Relaxed structures: Fm-3m Pt(111) on P-3m1 HfSe2(0001)

13 cells of Pt(111) on 7 of HfSe2(0001), with [4-1-3] along [5-4-10]; the film is strained by −1.0% and −1.0% in the plane and +1.5% along its normal. The learned potential PET-MAD placed the film on the substrate, for up to three pairs of terminations. DFT then relaxed up to 6 Å on each side of the interface, with the rest of the substrate held and the rest of the film rigid, and the same atoms of each slab alone.

The interface (Hf28Pt78Se56), relaxed in r2SCAN+rVV10:
162
Lattice="-1.8774 9.7552 0 -7.5095 -6.5034 0 0 0 50.4" pbc="T T F"
Se -7.512 -2.169 7.35
Se -3.757 -2.169 7.35
Se -5.635 1.083 7.35
Se -1.88 1.083 7.35
Se -7.512 4.334 7.35
Se -3.757 4.334 7.35
Se -1.88 7.586 7.35
Hf -5.636 -3.258 8.904
Hf -7.514 -0.006 8.904
Hf -3.759 -0.006 8.904
Hf -5.636 3.245 8.904
Hf -1.882 3.245 8.904
Hf -3.759 6.497 8.904
Hf -1.882 9.749 8.904
Se -7.511 -4.334 10.455
Se -5.634 -1.082 10.455
Se -1.879 -1.082 10.455
Se -7.511 2.17 10.455
Se -3.756 2.17 10.455
Se -5.634 5.422 10.455
Se -1.879 5.422 10.455
Se -7.51 -2.168 13.561
Se -3.755 -2.168 13.561
Se -5.632 1.084 13.561
Se -1.877 1.084 13.561
Se -7.51 4.336 13.561
Se -3.755 4.336 13.561
Se -1.877 7.587 13.561
Hf -5.632 -3.252 15.116
Hf -7.51 0 15.116
Hf -3.755 0 15.116
Hf 0 0 15.116
Hf -5.632 3.252 15.116
Hf -1.877 3.252 15.116
Hf -3.755 6.503 15.116
Se -7.51 -4.336 16.671
Se -5.632 -1.084 16.671
Se -1.877 -1.084 16.671
Se -7.51 2.168 16.671
Se -3.755 2.168 16.671
Se -5.632 5.42 16.671
Se -1.877 5.42 16.671
Se -7.51 -2.168 19.751
Se -3.755 -2.168 19.751
Se -5.632 1.084 19.751
Se -1.877 1.084 19.751
Se -7.51 4.336 19.751
Se -3.755 4.336 19.751
Se -1.877 7.587 19.751
Hf -5.632 -3.252 21.306
Hf -7.51 0 21.306
Hf -3.755 0 21.306
Hf 0 0 21.306
Hf -5.632 3.252 21.306
Hf -1.877 3.252 21.306
Hf -3.755 6.503 21.306
Se -7.51 -4.336 22.861
Se -5.632 -1.084 22.861
Se -1.877 -1.084 22.861
Se -7.51 2.168 22.861
Se -3.755 2.168 22.861
Se -5.632 5.42 22.861
Se -1.877 5.42 22.861
Se -7.508 -2.156 25.875
Se -1.925 1.032 25.871
Se -7.473 4.273 25.875
Se -3.68 -2.196 25.976
Se -5.639 1.049 25.97
Se -3.806 4.368 25.978
Se -1.916 7.477 25.976
Hf -1.882 9.715 27.345
Hf -5.628 -3.29 27.353
Hf -1.884 3.224 27.35
Hf -7.497 -0.028 27.516
Hf -3.768 -0.023 27.513
Hf -5.632 3.199 27.52
Hf -3.76 6.473 27.637
Se -7.513 -4.376 28.92
Se -7.585 2.181 29.047
Se -3.674 2.163 29.048
Se -5.642 -1.205 29.051
Se -1.838 -1.006 29.067
Se -1.802 5.294 29.074
Se -5.753 5.362 29.073
Pt -7.508 -4.414 31.365
Pt -5.914 -2.12 31.455
Pt -1.584 -0.217 31.475
Pt -2.783 2.325 31.468
Pt -8.192 2.812 31.463
Pt -1.199 4.617 31.479
Pt -6.591 5.116 31.479
Pt -3.168 -2.413 31.7
Pt -4.329 0.087 31.66
Pt -7.071 0.346 31.672
Pt -5.476 2.594 31.67
Pt -3.896 4.846 31.705
Pt -2.312 7.084 31.705
Pt -6.082 -3.69 33.724
Pt -0.137 0.559 33.722
Pt -1.299 3.046 33.733
Pt -4.516 -1.464 33.939
Pt -7.244 -1.208 33.88
Pt -2.872 0.789 33.87
Pt -8.377 1.341 33.937
Pt -6.796 3.577 33.868
Pt -5.639 1.05 33.972
Pt -4.02 3.274 33.951
Pt -2.447 5.554 33.975
Pt -5.216 5.788 33.968
Pt -3.624 8.071 33.965
Pt -6.232 -5.239 36.096
Pt -7.378 -2.771 36.108
Pt -1.44 1.51 36.096
Pt -4.659 -3.022 36.175
Pt -3.053 -0.745 36.196
Pt -5.802 -0.516 36.193
Pt -8.521 -0.242 36.2
Pt -4.185 1.745 36.192
Pt -6.95 2.024 36.191
Pt -2.58 3.989 36.175
Pt -5.353 4.244 36.197
Pt -3.764 6.506 36.221
Pt -2.179 8.794 36.17
Pt -7.521 -4.293 38.449
Pt -3.189 -2.292 38.449
Pt -5.933 -2.042 38.449
Pt -1.6 -0.041 38.449
Pt -4.344 0.209 38.449
Pt -7.088 0.46 38.449
Pt -2.756 2.461 38.449
Pt -5.5 2.711 38.449
Pt -8.243 2.961 38.449
Pt -1.167 4.712 38.449
Pt -3.911 4.962 38.449
Pt -6.655 5.212 38.449
Pt -2.322 7.213 38.449
Pt -6.077 -3.625 40.733
Pt -4.488 -1.374 40.733
Pt -7.232 -1.124 40.733
Pt -0.156 0.627 40.733
Pt -2.9 0.877 40.733
Pt -5.643 1.128 40.733
Pt -8.387 1.378 40.733
Pt -1.311 3.129 40.733
Pt -4.055 3.379 40.733
Pt -6.799 3.629 40.733
Pt -2.466 5.63 40.733
Pt -5.21 5.88 40.733
Pt -3.622 8.131 40.733
Pt -6.224 -5.207 43.057
Pt -4.636 -2.955 43.057
Pt -7.38 -2.705 43.057
Pt -3.047 -0.704 43.057
Pt -5.791 -0.454 43.057
Pt -8.535 -0.204 43.057
Pt -1.459 1.547 43.057
Pt -4.202 1.797 43.057
Pt -6.946 2.047 43.057
Pt -2.614 4.048 43.057
Pt -5.358 4.299 43.057
Pt -3.769 6.55 43.057
Pt -2.181 8.801 43.057

The strained slab of Fm-3m Pt(111) alone (Pt78), relaxed in r2SCAN+rVV10:
78
Lattice="-1.8774 9.7552 0 -7.5095 -6.5034 0 0 0 25.6" pbc="T T F"
Pt -7.505 -4.418 7.082
Pt -3.173 -2.417 7.082
Pt -5.917 -2.167 7.082
Pt -1.584 -0.166 7.082
Pt -4.328 0.084 7.082
Pt -7.072 0.334 7.082
Pt -2.74 2.335 7.082
Pt -5.483 2.585 7.082
Pt -8.227 2.835 7.082
Pt -1.151 4.586 7.082
Pt -3.895 4.837 7.082
Pt -6.639 5.087 7.082
Pt -2.306 7.088 7.082
Pt -6.072 -3.741 9.391
Pt -4.484 -1.49 9.391
Pt -7.228 -1.24 9.391
Pt -0.151 0.511 9.391
Pt -2.895 0.761 9.391
Pt -5.639 1.012 9.391
Pt -8.383 1.262 9.391
Pt -1.307 3.013 9.391
Pt -4.051 3.263 9.391
Pt -6.794 3.513 9.391
Pt -2.462 5.514 9.391
Pt -5.206 5.764 9.391
Pt -3.617 8.015 9.391
Pt -6.216 -5.328 11.667
Pt -4.627 -3.076 11.667
Pt -7.371 -2.826 11.667
Pt -3.039 -0.825 11.667
Pt -5.783 -0.575 11.667
Pt -8.526 -0.325 11.667
Pt -1.45 1.426 11.667
Pt -4.194 1.676 11.667
Pt -6.938 1.926 11.667
Pt -2.605 3.927 11.667
Pt -5.349 4.177 11.667
Pt -3.761 6.428 11.667
Pt -2.172 8.68 11.667
Pt -7.509 -4.399 13.941
Pt -3.177 -2.398 13.941
Pt -5.921 -2.148 13.941
Pt -1.588 -0.147 13.941
Pt -4.332 0.103 13.941
Pt -7.076 0.353 13.941
Pt -2.744 2.354 13.941
Pt -5.487 2.605 13.941
Pt -8.231 2.855 13.941
Pt -1.155 4.606 13.941
Pt -3.899 4.856 13.941
Pt -6.643 5.106 13.941
Pt -2.31 7.107 13.941
Pt -6.065 -3.731 16.224
Pt -4.476 -1.48 16.224
Pt -7.22 -1.23 16.224
Pt -0.144 0.521 16.224
Pt -2.888 0.771 16.224
Pt -5.631 1.021 16.224
Pt -8.375 1.272 16.224
Pt -1.299 3.022 16.224
Pt -4.043 3.272 16.224
Pt -6.787 3.523 16.224
Pt -2.454 5.524 16.224
Pt -5.198 5.774 16.224
Pt -3.61 8.025 16.224
Pt -6.212 -5.313 18.548
Pt -4.624 -3.062 18.548
Pt -7.368 -2.811 18.548
Pt -3.035 -0.81 18.548
Pt -5.779 -0.56 18.548
Pt -8.523 -0.31 18.548
Pt -1.447 1.441 18.548
Pt -4.191 1.691 18.548
Pt -6.934 1.941 18.548
Pt -2.602 3.942 18.548
Pt -5.346 4.192 18.548
Pt -3.757 6.444 18.548
Pt -2.169 8.695 18.548
